Relaxed surfaces of As3Se4 (C2/m)

Miller indices refer to the conventional cell with roughly a = 6.8 Å, b = 3.9 Å, c = 13.1 Å, beta = 98.5°. A slab's termination, or an adsorbate's site, needn't be the most stable one. Unless it was free, the lattice is the bulk crystal's, which may come from another functional.

A (11-2) slab (24 As and 32 Se atoms), relaxed in r2SCAN+D4 with the first 22 atoms held:
56
Lattice="7.8048 0 0 -1.4103 13.7418 0 0 0 26.0443" pbc="T T F"
Se 0.21 7.165 11.078
Se 4.113 7.165 11.078
Se 2.065 3.808 11.373
Se 5.967 3.808 11.373
Se -0.001 0.494 11.635
Se 3.901 0.494 11.635
Se 0.443 10.878 11.93
Se 4.345 10.878 11.93
As 1.924 6.366 12.536
As 5.827 6.366 12.536
As 0.075 2.868 13.022
As 3.977 2.868 13.022
As 0.717 13.112 13.508
As 4.62 13.112 13.508
Se 2.199 8.599 14.114
Se 6.101 8.599 14.114
Se 0.151 5.242 14.409
Se 4.053 5.242 14.409
Se 1.987 1.928 14.671
Se 5.89 1.928 14.671
Se 2.432 12.312 14.967
Se 6.334 12.312 14.967
As 6.237 12.939 7.03
As -0.417 10.697 7.163
As 4.037 10.084 7.665
Se 2.009 5.623 7.812
Se 5.873 5.71 7.843
Se -0.022 2.502 8.238
Se 3.979 2.442 8.343
Se 0.364 12.718 8.448
Se 4.381 12.741 8.535
Se 6.108 9.513 8.786
Se 2.376 9.391 9.132
As 0.044 4.849 9.164
As 3.967 4.891 9.193
As 6.049 1.659 9.719
As 2.28 1.517 9.971
As 2.358 11.47 10.542
As 6.244 11.897 10.479
As 0.283 8.008 15.503
As 4.202 7.581 15.565
As 1.772 4.219 16.073
As 5.808 4.077 16.325
As 0.085 0.845 16.851
As 4.008 0.887 16.88
Se 0.266 10.087 16.912
Se 4.339 9.965 17.258
Se 6.065 6.737 17.509
Se 2.278 6.76 17.596
Se 0.073 3.294 17.701
Se 4.074 3.234 17.807
Se 5.983 0.026 18.201
Se 2.043 0.113 18.232
As 6.41 9.394 18.379
As 3.058 8.781 18.881
As 4.21 6.539 19.014

A (310) slab (18 As and 24 Se atoms), relaxed in r2SCAN+D4 with the first 16 atoms held:
42
Lattice="6.7158 0 0 -0.863 12.5128 0 0 0 24.9668" pbc="T T F"
Se 3.458 4.437 10.267
Se 5.818 7.385 10.825
As 1.485 8.692 11.23
Se 3.628 10.515 11.281
As -0.82 12.053 11.515
Se 2.312 1.077 11.748
As 4.454 2.9 11.8
Se 0.122 4.207 12.204
Se 2.481 7.155 12.762
As 4.865 8.462 13.167
Se 0.292 10.285 13.218
As 2.56 11.823 13.452
Se 5.691 0.847 13.686
As 1.118 2.67 13.737
Se 3.502 3.977 14.142
Se 5.861 6.925 14.7
As 0.253 9.661 6.771
Se 5.434 7.911 7.105
As 5.763 11.878 7.084
Se 3.516 11.165 7.235
Se 2.332 1.772 7.758
As 4.828 3.594 8.326
Se 0.182 4.699 8.439
Se 0.255 10.821 8.93
As 3.442 0.097 9.049
Se 2.438 7.63 9.097
As 4.488 8.813 9.21
Se 5.637 1.502 9.631
As 1.298 2.914 9.765
As 1.305 8.449 15.202
Se 3.682 9.86 15.336
As 4.832 2.549 15.757
Se 0.165 3.732 15.869
As 5.878 11.266 15.918
Se 2.349 0.542 16.037
Se 2.421 6.664 16.527
As 4.491 7.768 16.641
Se 0.272 9.59 17.208
Se 5.804 0.197 17.732
Se 3.885 3.451 17.862
As 2.693 11.997 17.883
As 2.35 1.701 18.196

A (31-2) slab (18 As and 24 Se atoms), relaxed in r2SCAN+D4 with the first 16 atoms held:
42
Lattice="6.7158 0 0 -0.8195 12.6602 0 0 0 25.0183" pbc="T T F"
Se 5.818 8.006 10.409
As 1.075 3.66 10.795
Se 3.458 5.028 10.78
Se 5.648 1.909 11.304
As 3.38 0.374 11.552
Se 0.292 11.499 11.8
Se 2.481 8.38 12.324
As 4.865 9.748 12.309
As 4.454 4.034 12.709
Se 0.122 5.402 12.695
Se 2.312 2.283 13.219
As 0.043 0.748 13.467
Se 3.671 11.873 13.715
Se 5.861 8.754 14.238
As 1.529 10.122 14.224
Se 3.502 5.776 14.61
Se 3.533 4.429 7.046
As 1.457 3.319 7.243
Se 5.692 1.415 7.27
As 2.46 11.575 7.361
As 3.698 9.384 7.742
Se 0.215 10.931 7.711
Se 2.175 7.787 8.561
As 4.661 3.144 8.835
Se 0.102 4.773 8.756
As 0.086 0.194 8.993
Se 2.277 1.734 9.131
Se 3.662 11.127 9.449
As 1.14 9.199 10.294
As 1.464 4.583 14.725
Se 5.657 2.655 15.569
Se 0.327 12.049 15.887
As 3.337 0.928 16.025
As 4.659 10.638 16.183
Se 2.501 9.009 16.262
Se 0.429 5.995 16.457
Se 2.388 2.851 17.307
As 5.621 4.398 17.276
As 0.143 2.207 17.657
Se 3.627 12.367 17.748
As 1.146 10.463 17.775
Se 5.787 9.353 17.973

A (311) slab (18 As and 24 Se atoms), relaxed in r2SCAN+D4 with the first 16 atoms held:
42
Lattice="6.7158 0 0 2.4731 12.8894 0 0 0 25.1499" pbc="T T F"
Se 5.648 0.966 10.677
Se 2.438 7.341 10.712
As 1.075 2.76 11.001
As 4.821 8.573 11.308
Se 3.458 3.992 11.598
Se 6.964 10.367 11.633
As 2.517 11.852 12.095
Se 2.312 0.447 12.557
Se 5.818 6.823 12.593
As 4.454 2.242 12.882
As 8.201 8.054 13.189
Se 6.838 3.473 13.479
Se 3.628 9.849 13.514
As 5.896 11.333 13.976
Se 8.165 12.818 14.438
Se 2.481 6.304 14.473
As 3.573 10.221 6.962
Se 2.003 8.462 7.078
As 1.147 4.399 7.747
As 2.39 12.332 7.688
Se 6.869 11.597 7.819
Se 3.362 5.198 8.072
Se 2.259 1.894 8.705
Se 5.788 7.855 9.059
As 4.21 3.286 9.267
As 7.859 9.028 9.32
Se 3.63 10.991 9.305
Se 6.901 4.752 9.911
As 6.003 12.706 9.899
As 1.297 1.805 14.839
Se 3.38 3.03 15.14
As 4.758 7.659 15.153
Se 7.073 9.047 15.548
As 2.85 10.522 16.074
Se 5.782 5.744 16.24
As 7.874 6.926 16.508
Se 4.885 12.077 16.531
As 5.043 0.982 16.695
Se 6.943 2.353 17.034
Se 3.664 8.627 17.273
As 6.069 10.675 18.037
Se 8.117 11.835 18.126

A (023) slab (21 As and 28 Se atoms), relaxed in r2SCAN+D4 with the first 18 atoms held:
49
Lattice="6.7807 0 0 1.6809 13.7113 0 0 0 25.8274" pbc="T T F"
As 0 0 10.779
Se 3.546 5.091 11.021
As 2.942 9.84 11.105
Se 4.579 1.408 11.436
Se 7.273 11.486 11.873
As 2.129 3.054 12.204
Se 1.525 7.803 12.287
As 5.071 12.894 12.53
Se 6.937 4.274 12.773
As 6.333 9.023 12.856
Se 1.189 0.591 13.187
Se 3.882 10.669 13.624
As 5.519 2.237 13.955
Se 4.915 6.986 14.038
As 1.681 12.077 14.281
Se 3.546 3.457 14.524
As 2.942 8.206 14.607
Se 6.26 13.486 14.938
Se 5.118 10.147 7.065
As 6.676 3.199 7.335
Se 4.375 6.366 7.388
As 3.049 11.136 7.393
As 6.666 5.756 7.492
Se 4.341 2.871 7.709
Se 7.277 13.057 8.459
As 3.065 4.772 8.634
Se 1.767 9.45 8.626
As 3.482 0.455 8.944
As 6.364 10.734 9.166
Se 1.018 2.431 9.384
Se 7.055 6.036 9.812
Se 4.026 12.277 10.125
As 5.918 3.996 10.567
Se 4.989 8.608 10.632
Se 7.314 9.94 15.523
Se 1.73 6.167 15.611
As 2.074 1.151 15.98
As 4.9 11.131 16.265
Se 6.858 2.492 16.548
As 5.991 7.499 16.688
Se 2.862 12.639 16.725
Se 3.795 8.751 17.147
As 5.411 0.618 17.352
Se 5.009 5.372 17.387
As 2.829 6.312 17.729
Se 3.442 1.825 17.916
As 7.816 10.287 17.977
Se 5.898 11.718 18.427
Se 7.067 8.19 18.811

A (116) slab (21 As and 28 Se atoms), relaxed in r2SCAN+D4 with the first 17 atoms held:
49
Lattice="3.9024 0 0 -1.7097 24.3943 0 0 0 25.7257" pbc="T T F"
As 2.406 14.916 11.136
As -0.139 3.699 11.169
As 0.279 21.505 11.153
Se 2.049 5.225 11.83
Se 2.269 23.234 11.935
Se 0.278 16.886 12.081
Se 2.207 10.501 12.186
As 0.493 12.027 12.846
As 1.85 0.809 12.88
As 2.268 18.615 12.863
Se 0.135 2.336 13.54
Se 0.355 20.345 13.645
Se 2.266 13.996 13.791
Se 0.293 7.611 13.896
As 2.481 9.138 14.556
As 0.354 15.726 14.573
As 2.129 22.314 14.59
Se 0.189 1.17 7.057
Se 0.323 19.083 7.074
As -1.382 20.624 7.551
As 1.761 2.759 7.906
As 0.294 8.958 8.195
Se 2.183 10.429 8.396
Se 0.237 22.617 8.626
Se 0.142 4.695 8.673
Se 2.24 16.22 8.784
As -1.509 24.234 9.267
As 0.519 17.807 9.42
As 1.8 6.39 9.631
Se 1.987 1.75 10.185
Se 2.239 19.751 10.334
Se 0.209 8.044 10.481
Se 0.253 13.321 10.519
Se 2.133 4.792 15.245
Se 0.379 23.91 15.207
Se 2.296 17.48 15.391
Se 0.355 11.086 15.54
As 0.542 6.446 16.094
As 0.114 19.424 16.305
As 2.141 12.997 16.459
Se 2.295 21.01 16.941
Se 2.201 8.141 17.053
Se 0.395 14.614 17.1
Se 0.159 2.408 17.33
As 2.048 3.879 17.531
As 0.582 10.077 17.819
As 2.015 16.606 18.175
Se 2.154 11.666 18.669
Se 0.309 18.148 18.652

A (313) slab (42 As and 56 Se atoms), relaxed in r2SCAN+D4 with the first 36 atoms held:
98
Lattice="13.4316 0 0 2.4297 14.4259 0 0 0 25.7954" pbc="T T F"
Se 3.458 3.003 11.208
Se 10.174 3.003 11.208
Se 2.438 6.467 11.226
Se 9.154 6.467 11.226
Se 3.584 10.14 11.224
Se 10.3 10.14 11.224
Se 4.741 13.756 11.21
Se 11.457 13.756 11.21
As 4.454 0.978 11.992
As 11.17 0.978 11.992
As 4.821 7.5 12.123
As 11.537 7.5 12.123
As 5.853 11.452 12.057
As 12.569 11.452 12.057
Se 6.838 2.011 12.889
Se 13.554 2.011 12.889
Se 5.818 5.476 12.907
Se 12.533 5.476 12.907
Se 6.964 9.148 12.905
Se 13.68 9.148 12.905
Se 8.121 12.765 12.891
Se 14.837 12.765 12.891
As 2.517 10.461 13.738
As 9.232 10.461 13.738
As 3.548 14.413 13.672
As 10.264 14.413 13.672
As 1.485 6.509 13.804
As 8.201 6.509 13.804
Se 3.502 1.02 14.569
Se 10.218 1.02 14.569
Se 2.481 4.485 14.587
Se 9.197 4.485 14.587
Se 3.628 8.157 14.585
Se 10.344 8.157 14.585
Se 4.785 11.774 14.571
Se 11.501 11.774 14.571
As 15.228 14.095 7.271
As 1.004 4.354 7.592
As 8.011 4.024 7.681
Se 8.871 1.767 7.848
Se 3.447 12.481 7.822
Se 2.013 1.636 7.915
Se 10.472 11.99 7.949
Se 9.089 8.556 8.002
Se 2.559 8.225 8.052
Se 3.218 4.959 8.155
Se 10.132 5.081 8.196
As 4.592 9.181 8.519
As 11.068 9.638 8.557
As 12.568 13.067 8.612
As 5.356 13.775 8.732
As 4.061 2.769 8.795
As 11.002 2.931 8.871
Se 5.728 0.339 9.545
Se 13.73 11.158 9.55
Se 12.408 0.375 9.561
Se 5.89 7.363 9.578
Se 6.987 11.181 9.676
Se 6.819 4.009 9.809
Se 13.46 4.094 9.779
Se 12.576 7.298 9.802
As 7.631 1.706 10.337
As 14.706 8.382 10.295
As 8.03 8.639 10.313
As 0.967 1.843 10.375
As 9.027 12.385 10.361
As 2.401 12.318 10.506
As 12.684 9.596 15.289
As 11.689 5.644 15.42
As 6.058 9.528 15.435
As 5.025 5.782 15.459
As 7.055 13.274 15.482
As 13.811 13.532 15.5
Se 0.08 0.19 15.993
Se 12.628 3.394 16.016
Se 5.837 3.479 15.987
Se 8.099 10.732 16.119
Se 6.765 0.124 16.217
Se 13.679 7.112 16.235
Se 14.787 10.755 16.246
Se 6.928 7.149 16.251
As 1.653 4.557 16.925
As 8.594 4.718 17.001
As 9.729 8.138 17.063
As 2.517 8.846 17.183
As 4.017 12.275 17.239
As 10.493 12.732 17.277
Se 2.524 2.406 17.6
Se 9.438 2.529 17.64
Se 12.527 13.688 17.743
Se 4.614 9.923 17.846
Se 5.997 13.358 17.793
Se 3.784 5.72 17.948
Se 10.643 5.852 17.881
Se 11.638 9.433 17.974
As 4.644 3.464 18.114
As 11.651 3.133 18.203
As 13.289 7.819 18.525
